Relaxed crystal structures

HfPtAs (F-43m), relaxed in r2SCAN:
{"group": "F-43m", "cell": {"a": 6.209}, "sites": [["Hf", "4a", 0, 0, 0], ["Pt", "4c", 0.25, 0.25, 0.25], ["As", "4b", 0.5, 0.5, 0.5]]}

HfNiSb (P63mc), relaxed in r2SCAN:
{"group": "P6_3mc", "cell": {"a": 4.333, "c": 13.636}, "sites": [["Hf", "2b", "1/3", "2/3", 0.632], ["Hf", "2b", "1/3", "2/3", 0.8693], ["Ni", "2a", 0, 0, 0.3148], ["Ni", "2b", "1/3", "2/3", 0.0646], ["Sb", "2a", 0, 0, 0.0033], ["Sb", "2b", "1/3", "2/3", 0.2541]]}

HfNiSb (P63/mmc), no spin, relaxed in r2SCAN:
{"group": "P6_3/mmc", "cell": {"a": 4.262, "c": 14.143}, "sites": [["Hf", "4f", "1/3", "2/3", 0.6366], ["Ni", "4f", "1/3", "2/3", 0.062], ["Sb", "2a", 0, 0, 0], ["Sb", "2c", "1/3", "2/3", 0.25]]}

HfNiAs (P63/mmc), relaxed in r2SCAN:
{"group": "P6_3/mmc", "cell": {"a": 4.031, "c": 13.746}, "sites": [["Hf", "4f", "1/3", "2/3", 0.6397], ["Ni", "4f", "1/3", "2/3", 0.0575], ["As", "2a", 0, 0, 0], ["As", "2c", "1/3", "2/3", 0.25]]}

HfNiSb (P63/mmc), no spin, relaxed in r2SCAN:
{"group": "P6_3/mmc", "cell": {"a": 4.14, "c": 14.648}, "sites": [["Hf", "2a", 0, 0, 0], ["Hf", "2b", 0, 0, 0.25], ["Ni", "4f", "1/3", "2/3", 0.1643], ["Sb", "4f", "1/3", "2/3", 0.6151]]}

HfNiAs (R3m), relaxed in r2SCAN:
{"group": "R3m", "cell": {"a": 3.931, "c": 42.189}, "sites": [["Hf", "3a", 0, 0, 0.0426], ["Hf", "3a", 0, 0, 0.1245], ["Hf", "3a", 0, 0, 0.2064], ["Hf", "3a", 0, 0, 0.2883], ["Ni", "3a", 0, 0, 0.7499], ["Ni", "3a", 0, 0, 0.5075], ["Ni", "3a", 0, 0, 0.5708], ["Ni", "3a", 0, 0, 0.9798], ["As", "3a", 0, 0, 0.6659], ["As", "3a", 0, 0, 0.4155], ["As", "3a", 0, 0, 0.8292], ["As", "3a", 0, 0, 0.9177]]}

HfNiAs (R3m), relaxed in r2SCAN:
{"group": "R3m", "cell": {"a": 3.941, "c": 52.338}, "sites": [["Hf", "3a", 0, 0, 0.0346], ["Hf", "3a", 0, 0, 0.1], ["Hf", "3a", 0, 0, 0.1654], ["Hf", "3a", 0, 0, 0.2312], ["Hf", "3a", 0, 0, 0.2973], ["Ni", "3a", 0, 0, 0.7393], ["Ni", "3a", 0, 0, 0.7914], ["Ni", "3a", 0, 0, 0.5394], ["Ni", "3a", 0, 0, 0.5904], ["Ni", "3a", 0, 0, 0.9849], ["As", "3a", 0, 0, 0.6666], ["As", "3a", 0, 0, 0.3973], ["As", "3a", 0, 0, 0.4681], ["As", "3a", 0, 0, 0.8626], ["As", "3a", 0, 0, 0.9339]]}

HfNiAs (P-6m2), no spin, relaxed in r2SCAN:
{"group": "P-6m2", "cell": {"a": 3.904, "c": 17.566}, "sites": [["Hf", "2g", 0, 0, 0.0995], ["Hf", "2g", 0, 0, 0.3004], ["Hf", "1b", 0, 0, 0.5], ["As", "1c", "1/3", "2/3", 0], ["As", "2h", "1/3", "2/3", 0.2048], ["As", "2i", "2/3", "1/3", 0.3919], ["Ni", "1e", "2/3", "1/3", 0], ["Ni", "2i", "2/3", "1/3", 0.1887], ["Ni", "2h", "1/3", "2/3", 0.4227]]}

HfNiAs (P-6m2), no spin, relaxed in r2SCAN:
{"group": "P-6m2", "cell": {"a": 3.875, "c": 3.579}, "sites": [["Hf", "1a", 0, 0, 0], ["Ni", "1f", "2/3", "1/3", 0.5], ["As", "1d", "1/3", "2/3", 0.5]]}

ZrNiAs (P-6m2), relaxed in OFR2:
{"group": "P-6m2", "cell": {"a": 3.886, "c": 3.624}, "sites": [["Zr", "1a", 0, 0, 0], ["Ni", "1f", "2/3", "1/3", 0.5], ["As", "1d", "1/3", "2/3", 0.5]]}
